Relaxed surfaces of HfZrIr (Fmmm)

Miller indices refer to the conventional cell with roughly a = 9.2 Å, b = 9.2 Å, c = 5.7 Å. A slab's termination, or an adsorbate's site, needn't be the most stable one. Unless it was free, the lattice is the bulk crystal's, which may come from another functional.

A (010) slab (8 Hf, 8 Ir and 8 Zr atoms), relaxed in r2SCAN with the first 12 atoms held:
24
Lattice="5.467 0 0 2.4362 4.8942 0 0 0 31.4385" pbc="T T F"
Hf 2.589 1.603 12.006
Hf 5.314 3.291 12.006
Zr 0 0 13.593
Ir 2.734 0 14.26
Ir 1.218 2.447 14.26
Zr 3.952 2.447 14.926
Hf 1.362 0.844 16.513
Hf 6.541 4.051 16.513
Zr 3.952 2.447 18.099
Ir 2.734 0 18.766
Ir 1.218 2.447 18.766
Zr 0 0 19.432
Hf 1.212 0.75 7.751
Hf 6.691 4.144 7.751
Zr 3.952 2.447 8.845
Ir 2.734 0 9.709
Ir 1.218 2.447 9.709
Zr 0 0 10.529
Hf 2.607 1.614 21.07
Hf 5.297 3.28 21.07
Zr 0 0 22.648
Ir 2.734 0 23.176
Ir 1.218 2.447 23.176
Zr 3.952 2.447 23.936

A (010) slab (16 Hf, 16 Ir and 16 Zr atoms), relaxed in r2SCAN:
48
Lattice="5.467 0 0 0.5947 9.7884 0 0 0 33.0254" pbc="T T F"
Hf 4.254 0.796 7.825
Hf 1.808 8.993 7.825
Zr 1.42 2.375 9.017
Zr 4.642 7.413 9.017
Ir 2.734 0 9.736
Ir 4.16 2.489 9.732
Ir 1.902 7.299 9.732
Ir 0.297 4.894 9.85
Zr 3.031 4.894 10.354
Zr 0 0 10.579
Hf 2.856 1.611 12.012
Hf 5.636 3.286 11.953
Hf 0.425 6.503 11.953
Hf 3.206 8.177 12.012
Zr 0 0 13.601
Zr 3.031 4.894 13.582
Ir 0.297 4.894 14.229
Ir 2.734 0 14.291
Ir 4.247 2.449 14.263
Ir 1.814 7.34 14.263
Zr 1.515 2.452 14.922
Zr 4.547 7.336 14.922
Hf 4.098 0.851 16.526
Hf 4.4 4.043 16.499
Hf 1.662 5.746 16.499
Hf 1.964 8.937 16.526
Zr 1.516 2.442 18.103
Zr 4.546 7.347 18.103
Ir 0.297 4.894 18.735
Ir 2.734 0 18.797
Ir 4.25 2.445 18.762
Ir 1.811 7.343 18.762
Zr 0 0 19.443
Zr 3.031 4.894 19.425
Hf 5.642 3.283 21.013
Hf 0.42 6.506 21.013
Hf 2.862 1.609 21.072
Hf 3.2 8.18 21.072
Zr 3.031 4.894 22.447
Zr 0 0 22.672
Ir 2.734 0 23.175
Ir 4.338 2.405 23.294
Ir 0.297 4.894 23.289
Ir 1.723 7.384 23.294
Zr 1.611 2.519 24.008
Zr 4.451 7.27 24.008
Hf 4.244 4.099 25.201
Hf 1.818 5.69 25.201

A (311) slab (10 Hf, 10 Ir and 10 Zr atoms), relaxed in r2SCAN:
30
Lattice="5.3471 0 0 -0.699 8.6349 0 0 0 26.7514" pbc="T T F"
Ir 2.692 1.245 7.754
Zr 4.427 5.927 7.927
Hf 0.103 0.968 8.212
Hf 1.679 3.785 8.246
Ir 4.368 3.427 8.686
Zr 1.885 7.367 8.75
Ir 0.494 5.376 10.088
Zr 2.82 1.432 10.313
Hf 3.15 4.972 10.747
Hf 4.625 7.842 10.78
Zr 0.201 2.77 11.195
Ir 1.956 7.43 11.427
Ir 4.206 0.788 12.764
Zr 0.628 5.421 12.918
Hf 1.522 0.404 13.377
Hf 3.126 3.227 13.374
Zr 3.321 6.845 13.833
Ir 0.442 2.843 13.988
Ir 1.994 4.836 15.324
Zr 4.447 0.861 15.557
Hf 4.671 4.424 15.971
Hf 0.799 7.294 16.004
Zr 1.828 2.199 16.439
Ir 3.455 6.89 16.663
Zr 2.064 4.899 18.002
Ir 0.28 0.204 18.066
Hf 4.545 2.664 18.54
Hf 2.271 8.481 18.506
Zr -0.478 6.339 18.825
Ir 1.956 2.386 18.997

A (100) slab (12 Hf, 12 Ir and 12 Zr atoms), relaxed in r2SCAN:
36
Lattice="5.3471 0 0 0.8504 9.7029 0 0 0 28.9438" pbc="T T F"
Zr 5.844 6.422 7.8
Zr 3.464 8.142 7.801
Hf 3.192 4.9 9.155
Hf 6.111 9.656 9.163
Ir 2.592 0.025 9.792
Ir 0.514 4.832 9.788
Ir 1.983 7.278 9.783
Ir 4.224 2.425 9.939
Hf 1.55 2.427 10.497
Hf 4.652 7.28 10.636
Zr 4.033 0.834 12.132
Zr 4.417 4.012 12.121
Zr 1.797 5.703 12.155
Zr 2.156 8.858 12.164
Hf 1.547 2.421 13.754
Hf 4.65 7.282 13.753
Ir 4.219 2.424 14.437
Ir 5.771 4.849 14.45
Ir 2.677 0.002 14.507
Ir 1.976 7.28 14.494
Hf 0.002 0.005 15.189
Hf 3.097 4.847 15.191
Zr 2.864 1.592 16.812
Zr 5.591 3.271 16.78
Zr 0.603 6.425 16.789
Zr 3.329 8.117 16.823
Hf 3.095 4.848 18.308
Hf 0.85 9.702 18.447
Ir 2.673 0.001 19.005
Ir 4.304 2.401 19.151
Ir 5.764 4.85 19.161
Ir 1.886 7.297 19.156
Hf 1.636 2.473 19.781
Hf 4.555 7.229 19.789
Zr 4.283 3.986 21.143
Zr 1.903 5.707 21.144

A (111) slab (8 Hf, 8 Ir and 8 Zr atoms), relaxed in r2SCAN:
24
Lattice="5.3471 0 0 1.5494 5.2429 0 0 0 30.6894" pbc="T T F"
Zr 5.469 1.486 7.559
Ir 5.703 4.131 7.936
Hf 3.028 3.667 8.228
Hf 3.12 0.83 9.658
Ir 0.499 0.279 9.89
Zr 5.96 2.992 10.304
Zr 3.29 3.774 11.797
Ir 1.976 1.282 12.145
Hf 4.647 0.658 12.463
Hf 6.191 3.065 13.935
Ir 3.523 2.43 14.268
Zr 3.735 5.219 14.588
Zr 4.863 0.761 16.102
Ir 5.074 3.55 16.422
Hf 2.406 2.916 16.754
Hf 2.401 0.079 18.226
Ir 6.622 4.699 18.544
Zr 5.308 2.206 18.893
Zr 2.637 2.988 20.386
Ir 1.202 0.458 20.8
Hf 5.477 5.15 21.032
Hf 5.569 2.314 22.462
Ir 2.895 1.85 22.753
Zr 3.128 4.494 23.131

A (131) slab (10 Hf, 10 Ir and 10 Zr atoms), relaxed in r2SCAN:
30
Lattice="5.467 0 0 0.9207 8.614 0 0 0 26.5215" pbc="T T F"
Ir 3.705 7.499 7.743
Hf 1.096 3.591 8.004
Zr 0.892 7.221 8.125
Zr 3.859 1.453 8.18
Ir 1.121 1.066 8.675
Hf 3.7 5.024 8.737
Ir 5.061 3.026 10.033
Hf 3.559 7.753 10.262
Zr 2.38 2.65 10.715
Zr 0.967 5.54 10.683
Hf 5.347 0.46 11.108
Ir 3.679 5.136 11.368
Ir 2.158 7.161 12.67
Hf 5.03 3.175 12.824
Zr 4.915 6.826 13.209
Zr 2.394 0.972 13.313
Hf 2.279 4.623 13.697
Ir 5.151 0.637 13.852
Ir 3.629 2.662 15.153
Hf 1.961 7.339 15.414
Zr 0.875 2.259 15.838
Zr 4.929 5.149 15.807
Hf 3.749 0.045 16.26
Ir 2.248 4.772 16.489
Hf 3.608 2.774 17.785
Ir 0.721 6.732 17.847
Zr 3.449 6.346 18.341
Zr 0.95 0.578 18.397
Hf 0.746 4.207 18.518
Ir 3.603 0.299 18.778

A (301) slab (16 Hf, 16 Ir and 16 Zr atoms), relaxed in r2SCAN:
48
Lattice="9.0127 0 0 0 9.8064 0 0 0 24.6431" pbc="T T F"
Ir 2.13 2.039 7.735
Ir 6.883 2.039 7.735
Hf 0 3.785 7.679
Hf 0 0.541 7.761
Zr 1.431 6.898 7.769
Zr 7.582 6.898 7.769
Hf 4.506 3.03 8.739
Ir 2.311 4.679 8.849
Ir 6.701 4.679 8.849
Hf 4.506 6.242 9.012
Zr 2.888 9.558 8.992
Zr 6.124 9.558 8.992
Zr 1.53 2.278 10.239
Zr 7.483 2.278 10.239
Hf 0 5.487 10.264
Ir 2.322 7.152 10.27
Ir 6.69 7.152 10.27
Hf 0 8.713 10.285
Hf 4.506 1.532 11.596
Zr 2.933 4.738 11.647
Zr 6.08 4.738 11.647
Ir 2.285 9.679 11.619
Ir 6.728 9.679 11.619
Hf 4.506 8.069 11.668
Hf 0 0.671 13.047
Ir 2.221 2.331 13.025
Ir 6.791 2.331 13.025
Hf 0 3.94 12.975
Zr 1.573 7.271 12.996
Zr 7.439 7.271 12.996
Hf 4.506 3.296 14.358
Ir 2.184 4.857 14.373
Ir 6.829 4.857 14.373
Hf 4.506 6.523 14.379
Zr 2.976 9.731 14.404
Zr 6.036 9.731 14.404
Hf 0 5.768 15.631
Zr 1.618 2.451 15.651
Zr 7.395 2.451 15.651
Ir 2.195 7.331 15.795
Ir 6.818 7.331 15.795
Hf 0 8.979 15.904
Ir 2.376 0.164 16.908
Ir 6.636 0.164 16.908
Hf 4.506 1.662 16.882
Zr 3.076 5.112 16.874
Zr 5.937 5.112 16.874
Hf 4.506 8.225 16.964

A (210) slab (10 Hf, 10 Ir and 10 Zr atoms), relaxed in r2SCAN:
30
Lattice="5.7567 0 0 2.8783 10.1406 0 0 0 24.0448" pbc="T T F"
Hf 5.757 1.067 7.666
Zr 2.878 6.736 7.704
Ir 1.555 3.096 7.983
Ir 4.201 3.096 7.983
Zr 5.757 8.694 8.281
Hf 5.757 5.206 8.49
Zr 2.878 1.281 9.605
Hf 2.878 4.526 9.802
Ir 4.314 7.104 9.814
Ir 7.199 7.104 9.814
Hf 2.878 9.473 10.124
Zr 5.757 2.599 10.327
Hf 5.757 8.798 11.521
Zr 5.757 5.376 11.776
Ir 1.434 0.937 12.022
Ir 4.323 0.937 12.022
Zr 2.878 6.639 12.269
Hf 2.878 3.217 12.524
Zr 2.878 9.417 13.718
Hf 5.757 2.543 13.921
Ir 1.436 4.911 14.231
Ir 4.321 4.911 14.231
Hf 5.757 7.489 14.243
Zr 2.878 0.594 14.44
Hf 2.878 6.809 15.554
Zr 2.878 3.322 15.764
Ir 4.434 8.919 16.061
Ir 7.08 8.919 16.061
Zr 5.757 5.279 16.341
Hf 5.757 0.807 16.379

A (110) slab (20 Hf, 20 Ir and 20 Zr atoms), relaxed in r2SCAN:
60
Lattice="5.7567 0 0 0 12.9476 0 0 0 31.1768" pbc="T T F"
Ir 1.435 9.639 7.685
Ir 4.321 9.639 7.685
Zr 2.878 7.523 8.595
Hf 0 11.69 8.621
Zr 2.878 1.186 8.796
Hf 0 5.08 8.842
Zr 0 8.613 9.64
Hf 2.878 10.62 9.621
Zr 0 2.098 9.856
Hf 2.878 4.195 9.873
Ir 1.444 6.423 10.55
Ir 4.313 6.423 10.55
Ir 1.438 12.783 10.545
Ir 4.319 12.783 10.545
Hf 2.878 2.018 11.863
Zr 0 4.175 11.878
Hf 2.878 8.363 11.894
Zr 0 10.797 11.934
Hf 0 0.982 12.841
Zr 2.878 11.706 12.826
Zr 2.878 5.167 12.886
Hf 0 7.35 12.861
Ir 1.44 9.478 13.921
Ir 4.316 9.478 13.921
Ir 1.44 3.024 14.06
Ir 4.317 3.024 14.06
Hf 0 11.586 15.05
Zr 2.878 0.889 15.052
Hf 0 5.133 15.11
Zr 2.878 7.366 15.122
Zr 0 1.847 16.125
Hf 2.878 4.098 16.127
Zr 0 8.318 16.055
Hf 2.878 10.551 16.067
Ir 1.438 12.66 17.117
Ir 4.318 12.66 17.117
Ir 1.438 6.206 17.256
Ir 4.319 6.206 17.256
Hf 2.878 1.754 18.335
Hf 2.878 8.334 18.316
Zr 0 10.517 18.291
Zr 0 3.978 18.351
Zr 2.878 4.887 19.243
Hf 0 0.719 19.314
Hf 0 7.321 19.283
Zr 2.878 11.509 19.299
Ir 1.441 2.901 20.632
Ir 4.316 2.901 20.632
Ir 1.434 9.261 20.627
Ir 4.322 9.261 20.627
Zr 2.878 0.639 21.321
Hf 0 11.489 21.304
Zr 2.878 7.071 21.537
Hf 0 5.064 21.556
Hf 2.878 10.604 22.335
Zr 0 1.55 22.381
Hf 2.878 3.994 22.556
Zr 0 8.161 22.582
Ir 1.443 6.045 23.491
Ir 4.314 6.045 23.491

A (120) slab (12 Hf, 12 Ir and 12 Zr atoms), relaxed in r2SCAN:
36
Lattice="5.7567 0 0 2.8783 10.3306 0 0 0 25.9658" pbc="T T F"
Zr 5.757 1.021 7.698
Hf 5.757 4.514 7.738
Ir 4.404 9.197 8.022
Ir 7.109 9.197 8.022
Zr 2.878 6.858 8.197
Hf 2.878 3.298 8.483
Zr 5.757 7.563 9.649
Hf 2.878 0.549 9.722
Ir 4.312 5.2 9.745
Ir 7.202 5.2 9.745
Zr 5.757 2.561 10.176
Hf 2.878 9.556 10.203
Zr 2.878 3.257 11.604
Hf 2.878 6.6 11.624
Ir 1.429 0.871 12.061
Ir 4.327 0.871 12.061
Hf 5.757 5.325 12.282
Zr 5.757 8.851 12.45
Zr 2.878 9.342 13.516
Hf 5.757 2.538 13.684
Ir 4.327 6.991 13.905
Ir 7.186 6.991 13.905
Hf 2.878 1.263 14.342
Zr 2.878 4.606 14.362
Zr 5.757 5.302 15.79
Hf 5.757 8.637 15.763
Ir 1.445 2.663 16.22
Ir 4.312 2.663 16.22
Hf 2.878 7.314 16.244
Zr 5.757 0.3 16.317
Hf 2.878 4.565 17.482
Zr 2.878 1.005 17.769
Ir 4.231 8.997 17.944
Ir 7.282 8.997 17.944
Hf 5.757 3.349 18.228
Zr 5.757 6.842 18.268

A (011) slab (10 Hf, 10 Ir and 10 Zr atoms), relaxed in r2SCAN:
30
Lattice="5.3471 0 0 0 9.2959 0 0 0 26.4113" pbc="T T F"
Zr 2.873 0 7.711
Ir 4.141 2.227 8.414
Hf 1.536 2.893 8.385
Hf 1.536 6.403 8.385
Ir 4.141 7.068 8.414
Zr 0.272 0 9.328
Zr 4.477 4.648 9.698
Hf 3.119 1.561 10.766
Ir 0.484 2.446 10.776
Ir 0.484 6.85 10.776
Hf 3.119 7.735 10.766
Zr 1.824 4.648 11.589
Zr 0.615 0 12.406
Ir 1.975 2.389 13.206
Hf 4.648 3.002 13.206
Hf 4.648 6.294 13.206
Ir 1.975 6.907 13.206
Zr 3.334 0 14.005
Zr 2.125 4.648 14.822
Hf 0.83 1.561 15.645
Ir 3.465 2.446 15.635
Ir 3.465 6.85 15.635
Hf 0.83 7.735 15.645
Zr 4.819 4.648 16.713
Zr 3.677 0 17.084
Ir 5.155 2.227 17.997
Hf 2.413 2.893 18.026
Hf 2.413 6.403 18.026
Ir 5.155 7.068 17.997
Zr 1.076 0 18.7

A (331) slab (24 Hf, 24 Ir and 24 Zr atoms), relaxed in r2SCAN:
72
Lattice="9.8064 0 0 4.4059 12.1749 0 0 0 27.1879" pbc="T T F"
Hf 3.616 4.258 7.849
Hf 10.409 4.585 7.842
Ir 7.086 1.116 8.339
Ir 9.327 7.016 8.286
Zr 7.17 5.519 8.624
Zr 2.07 1.567 8.7
Zr 4.537 7.619 8.704
Zr 9.187 11.839 8.66
Ir 2.284 6.272 8.926
Ir 9.586 0.165 9.184
Hf 7.779 8.785 9.572
Hf 11.079 8.778 9.56
Hf 5.512 2.612 9.717
Hf 8.81 2.728 9.686
Ir 4.757 5.321 9.894
Ir 6.825 11.297 9.86
Zr 2.216 3.781 10.591
Zr 9.598 5.899 10.6
Zr 4.459 9.956 10.635
Zr 11.702 12.032 10.596
Ir 9.416 10.471 10.874
Ir 7.179 4.449 11.053
Hf 0.741 0.858 11.505
Hf 3.036 6.997 11.513
Hf 3.884 0.809 11.596
Hf 6.218 7.003 11.585
Ir 11.875 9.562 12.02
Ir 9.656 3.503 12.171
Zr 6.966 10.108 12.543
Zr 4.699 4.052 12.555
Zr 9.49 8.243 12.637
Zr 7.241 2.185 12.706
Ir 4.588 8.676 13.112
Ir 2.378 2.59 13.152
Hf 11.32 5.142 13.606
Hf 8.056 5.266 13.577
Hf 13.428 11.162 13.611
Hf 10.164 11.286 13.582
Ir 4.894 1.663 14.036
Ir 7.09 7.753 14.076
Zr 9.837 2.069 14.482
Zr 2.573 0.201 14.633
Zr 4.712 6.32 14.645
Zr 11.994 8.185 14.551
Ir 7.422 0.75 15.017
Ir 9.61 6.866 15.168
Hf 3.388 3.444 15.592
Hf 5.46 9.425 15.603
Hf 6.531 3.395 15.683
Hf 8.642 9.431 15.675
Ir 4.499 11.979 16.135
Ir 2.262 5.957 16.314
Zr 5.055 0.472 16.597
Zr 9.782 4.396 16.592
Zr 7.219 6.472 16.553
Zr 11.886 10.529 16.588
Ir 4.853 5.131 17.328
Ir 6.921 11.107 17.294
Hf 8.269 1.525 17.502
Hf 1.759 1.641 17.471
Hf 3.898 7.643 17.616
Hf 10.405 7.65 17.627
Ir 7.493 4.088 18.004
Ir 9.394 10.156 18.262
Zr 5.202 2.686 18.488
Zr 2.491 4.589 18.528
Zr 7.141 8.809 18.484
Zr 4.508 10.909 18.564
Ir 9.992 3.137 18.849
Ir 12.158 9.412 18.902
Hf 11.076 11.843 19.346
Hf 8.062 12.17 19.339

A (101) slab (10 Hf, 10 Ir and 10 Zr atoms), relaxed in r2SCAN:
30
Lattice="5.467 0 0 0 9.0127 0 0 0 26.4757" pbc="T T F"
Hf 4.136 0 7.777
Ir 2.871 2.178 8.412
Zr 0.084 2.829 8.357
Zr 0.084 6.184 8.357
Ir 2.871 6.835 8.412
Hf 1.381 0 9.281
Hf 2.559 4.506 9.831
Zr 3.933 1.565 10.782
Ir 1.156 2.335 10.777
Ir 1.156 6.678 10.777
Zr 3.933 7.448 10.782
Hf 5.273 4.506 11.609
Hf 1.091 0 12.436
Ir 5.17 2.275 13.238
Zr 2.436 2.898 13.238
Zr 2.436 6.114 13.238
Ir 5.17 6.738 13.238
Hf 3.781 0 14.04
Hf 5.067 4.506 14.867
Zr 0.939 1.565 15.693
Ir 3.717 2.335 15.699
Ir 3.717 6.678 15.699
Zr 0.939 7.448 15.693
Hf 2.313 4.506 16.645
Hf 3.491 0 17.195
Ir 2.002 2.178 18.064
Zr 4.788 2.829 18.119
Zr 4.788 6.184 18.119
Ir 2.002 6.835 18.064
Hf 0.736 0 18.699
